Relaxed structures: Ag2SiSe3

In Ag2SiSe3, one Se atom in 12 (4-fold site) was replaced by S, Cl or Sb. All runs used one cell of 24 atoms, in which the atoms and the lattice relaxed.

Ag2SiSe3 (P21/c), relaxed in r2SCAN:
{"group": "P2_1/c", "cell": {"a": 6.861, "b": 6.969, "c": 13.836, "beta": 117.82}, "sites": [["Ag", "4e", 0.0133, 0.1347, 0.3648], ["Ag", "4e", 0.2664, 0.5411, 0.7604], ["Se", "4e", 0.0387, 0.7473, 0.8474], ["Se", "4e", 0.3444, 0.1772, 0.0239], ["Se", "4e", 0.3869, 0.6961, 0.152], ["Si", "4e", 0.341, 0.655, 0.4992]]}

Ag2SiSe3 (P21/c), relaxed in r2SCAN+D4:
{"group": "P2_1/c", "cell": {"a": 6.805, "b": 6.926, "c": 13.702, "beta": 117.68}, "sites": [["Ag", "4e", 0.0166, 0.1323, 0.3676], ["Ag", "4e", 0.2657, 0.547, 0.7613], ["Se", "4e", 0.0331, 0.7495, 0.3473], ["Se", "4e", 0.3464, 0.1783, 0.0267], ["Se", "4e", 0.3881, 0.6919, 0.1524], ["Si", "4e", 0.3398, 0.6549, 0.4992]]}

S substituting for Se (4-fold site) in Ag2SiSe3 (P21/c), 1 in 12, relaxed in r2SCAN:
24
Lattice="6.8306 0.0097 0.02 0.0101 6.9499 0.0164 0.3949 0.0295 12.1794" pbc="T T T"
Se 2.197 5.716 0.301
Ag 5.873 2.557 1.647
Se 1.665 2.112 1.863
Se 5.59 5.207 1.888
Ag 3.486 3.754 2.944
Ag 0.115 0.309 3.201
Se 1.926 5.569 4.242
Se 4.843 1.722 4.306
Ag 4.547 6.018 4.512
Se 1.402 2.234 5.855
Si 1.271 4.551 6.126
Si 5.926 2.39 6.177
Se 5.799 4.711 6.454
Ag 2.751 0.935 7.749
S 5.284 1.419 7.917
Se 2.387 5.252 7.962
Ag 7.047 6.791 8.983
Ag 3.838 3.175 9.285
Se 1.659 1.803 10.298
Se 5.578 4.905 10.317
Ag 1.386 4.485 10.481
Se 5.03 1.271 11.89
Si 2.722 1.109 12.168
Si 4.898 5.905 12.204

S substituting for Se (4-fold site) in Ag2SiSe3 (P21/c), 1 in 12, relaxed in PBEsol:
24
Lattice="6.6834 0.0169 0.0197 0.0173 6.8485 0.0145 0.3863 0.0265 12.0371" pbc="T T T"
Si 4.429 5.791 0.027
Se 2.124 5.596 0.332
Ag 5.7 2.499 1.656
Se 1.616 2.109 1.871
Se 5.552 5.132 1.885
Ag 3.408 3.754 2.86
Ag 0.112 0.347 3.21
Se 4.662 1.703 4.235
Se 1.907 5.524 4.173
Ag 4.508 5.912 4.428
Se 1.403 2.165 5.743
Si 5.782 2.361 6.099
Si 1.263 4.484 6.06
Se 5.646 4.684 6.419
Ag 2.645 0.944 7.685
S 5.151 1.37 7.847
Se 2.422 5.175 7.885
Ag 6.904 6.66 8.825
Ag 3.769 3.076 9.23
Se 1.551 1.782 10.16
Se 5.481 4.814 10.162
Ag 1.412 4.445 10.328
Se 4.952 1.288 11.714
Si 2.647 1.09 12.023

S substituting for Se (4-fold site) in Ag2SiSe3 (P21/c), 1 in 12, relaxed in r2SCAN+D4:
24
Lattice="6.7781 0.0116 0.0283 0.0119 6.908 0.0168 0.407 0.0303 12.0853" pbc="T T T"
Se 2.179 5.673 0.332
Ag 5.832 2.562 1.603
Se 1.662 2.125 1.859
Se 5.586 5.2 1.884
Ag 3.477 3.77 2.916
Ag 6.883 0.356 3.213
Se 1.911 5.562 4.207
Se 4.775 1.736 4.278
Ag 4.519 6.001 4.518
Se 1.402 2.21 5.781
Si 5.881 2.378 6.137
Si 1.278 4.521 6.081
Se 5.762 4.693 6.444
Ag 2.735 0.913 7.664
S 5.257 1.386 7.869
Se 2.415 5.197 7.907
Ag 7.016 6.715 8.908
Ag 3.813 3.12 9.229
Se 1.622 1.774 10.22
Se 5.546 4.852 10.239
Ag 1.396 4.445 10.428
Se 5.009 1.275 11.771
Si 2.709 1.103 12.078
Si 4.886 5.873 12.115

Cl substituting for Se (4-fold site) in Ag2SiSe3 (P21/c), 1 in 12, relaxed in r2SCAN:
24
Lattice="6.9041 -0.1111 -0.0958 -0.1132 7.0124 -0.0074 0.185 -0.0217 12.2149" pbc="T T T"
Se 2.177 5.725 0.314
Se 1.571 2.222 1.639
Ag 5.739 2.443 1.555
Se 5.659 5.193 1.699
Ag 3.435 3.76 2.8
Ag 0.22 0.387 3.117
Se 4.824 1.685 4.097
Se 1.973 5.681 4.066
Ag 4.665 5.975 4.217
Se 1.391 2.317 5.718
Si 5.997 2.473 5.842
Si 1.335 4.689 5.966
Se 5.919 4.76 6.234
Cl 5.292 1.524 7.564
Se 2.558 5.417 7.734
Ag 2.07 1 7.878
Ag 0.534 5.805 9.431
Ag 2.712 3.571 9.643
Se 1.195 1.529 10.308
Se 5.225 4.639 10.277
Se 4.797 1.155 11.7
Ag 0.547 3.87 11.655
Si 2.507 0.975 12.098
Si 4.647 5.847 12.098

Cl substituting for Se (4-fold site) in Ag2SiSe3 (P21/c), 1 in 12, relaxed in PBEsol:
24
Lattice="6.7655 -0.1304 -0.114 -0.1323 6.8975 -0.0006 0.1465 -0.0108 12.016" pbc="T T T"
Se 2.105 5.591 0.363
Ag 5.56 2.382 1.528
Se 1.499 2.23 1.6
Se 5.597 5.102 1.701
Ag 3.333 3.744 2.729
Ag 0.219 0.46 3.125
Se 4.616 1.643 3.98
Se 1.94 5.641 3.984
Ag 4.608 5.856 4.152
Se 1.35 2.227 5.574
Si 5.82 2.419 5.73
Si 1.308 4.606 5.877
Se 5.763 4.707 6.181
Cl 5.091 1.456 7.441
Se 2.578 5.323 7.634
Ag 1.981 0.955 7.725
Ag 0.535 5.674 9.267
Ag 2.574 3.485 9.478
Se 1.053 1.488 10.092
Se 5.099 4.523 10.076
Se 4.687 1.173 11.447
Ag 0.492 3.796 11.494
Si 2.404 0.958 11.871
Si 4.525 5.753 11.897

Cl substituting for Se (4-fold site) in Ag2SiSe3 (P21/c), 1 in 12, relaxed in r2SCAN+D4:
24
Lattice="6.8492 -0.1221 -0.099 -0.1244 6.9636 -0.0174 0.1753 -0.0397 12.0507" pbc="T T T"
Se 2.142 5.662 0.298
Ag 5.649 2.411 1.545
Se 1.534 2.213 1.603
Se 5.62 5.161 1.682
Ag 3.383 3.75 2.758
Ag 0.196 0.435 3.142
Se 1.941 5.669 3.983
Se 4.705 1.673 4.066
Ag 4.628 5.919 4.197
Se 1.359 2.277 5.595
Si 5.92 2.446 5.789
Si 1.333 4.649 5.871
Se 5.875 4.735 6.201
Cl 5.23 1.49 7.518
Se 2.605 5.347 7.612
Ag 2.133 0.975 7.719
Ag 0.543 5.731 9.256
Ag 2.688 3.485 9.485
Se 1.147 1.468 10.12
Se 5.182 4.572 10.105
Se 4.743 1.129 11.504
Ag 0.519 3.792 11.483
Si 2.459 0.935 11.911
Si 4.595 5.779 11.919

Sb substituting for Se (4-fold site) in Ag2SiSe3 (P21/c), 1 in 12, spin-polarized, relaxed in r2SCAN:
24
Lattice="6.9251 -0.0222 -0.027 -0.023 6.9605 -0.0412 0.3142 -0.0738 12.375" pbc="T T T"
Si 2.361 1.07 0.01
Si 4.517 5.842 -0.035
Se 2.208 5.707 0.254
Ag 5.994 2.503 1.597
Se 5.608 5.155 1.827
Se 1.701 2.083 1.901
Ag 3.476 3.789 2.951
Ag 0.163 0.217 3.157
Se 4.961 1.71 4.14
Se 1.988 5.639 4.316
Ag 4.641 6.035 4.445
Se 1.444 2.267 5.827
Si 6.04 2.375 6.01
Si 1.277 4.566 6.153
Se 5.89 4.693 6.359
Ag 2.498 0.964 7.94
Sb 5.242 1.213 8.109
Se 2.301 5.234 8.072
Ag 7.054 6.487 9.103
Ag 3.66 3.152 9.299
Se 5.518 4.666 10.507
Se 1.504 1.663 10.578
Ag 1.251 4.302 10.722
Se 4.984 1.119 12.064

Sb substituting for Se (4-fold site) in Ag2SiSe3 (P21/c), 1 in 12, spin-polarized, relaxed in PBEsol:
24
Lattice="6.7637 -0.0323 -0.023 -0.0329 6.8618 -0.0378 0.3135 -0.0681 12.2249" pbc="T T T"
Si 2.288 1.064 -0.004
Si 4.421 5.769 -0.021
Se 2.115 5.602 0.297
Ag 5.776 2.449 1.627
Se 5.555 5.093 1.831
Se 1.631 2.104 1.886
Ag 3.407 3.771 2.859
Ag 0.167 0.289 3.186
Se 4.757 1.675 4.086
Se 1.95 5.575 4.227
Ag 4.574 5.917 4.381
Se 1.447 2.195 5.717
Si 5.882 2.323 5.95
Si 1.26 4.495 6.08
Se 5.718 4.648 6.335
Ag 2.383 0.947 7.837
Sb 5.101 1.151 8.041
Se 2.332 5.156 7.992
Ag 6.891 6.31 8.95
Ag 3.572 3.058 9.254
Se 1.396 1.643 10.412
Se 5.409 4.562 10.374
Ag 1.277 4.256 10.575
Se 4.911 1.151 11.873

Sb substituting for Se (4-fold site) in Ag2SiSe3 (P21/c), 1 in 12, spin-polarized, relaxed in r2SCAN+D4:
24
Lattice="6.8621 -0.0262 -0.0107 -0.027 6.9244 -0.0414 0.3401 -0.0745 12.275" pbc="T T T"
Si 2.336 1.064 0.016
Si 4.481 5.809 -0.024
Se 2.179 5.671 0.294
Ag 5.935 2.503 1.57
Se 5.597 5.146 1.825
Se 1.696 2.102 1.894
Ag 3.46 3.811 2.925
Ag 0.156 0.255 3.141
Se 4.885 1.717 4.112
Se 1.968 5.639 4.281
Ag 4.609 6.019 4.47
Se 1.453 2.251 5.739
Si 5.992 2.354 5.97
Si 1.281 4.541 6.106
Se 5.838 4.662 6.36
Ag 2.479 0.939 7.832
Se 2.334 5.184 8.011
Sb 5.214 1.169 8.053
Ag 7.021 6.415 9.042
Ag 3.632 3.088 9.248
Se 5.483 4.609 10.428
Se 1.488 1.634 10.492
Ag 1.266 4.265 10.672
Se 4.978 1.115 11.945
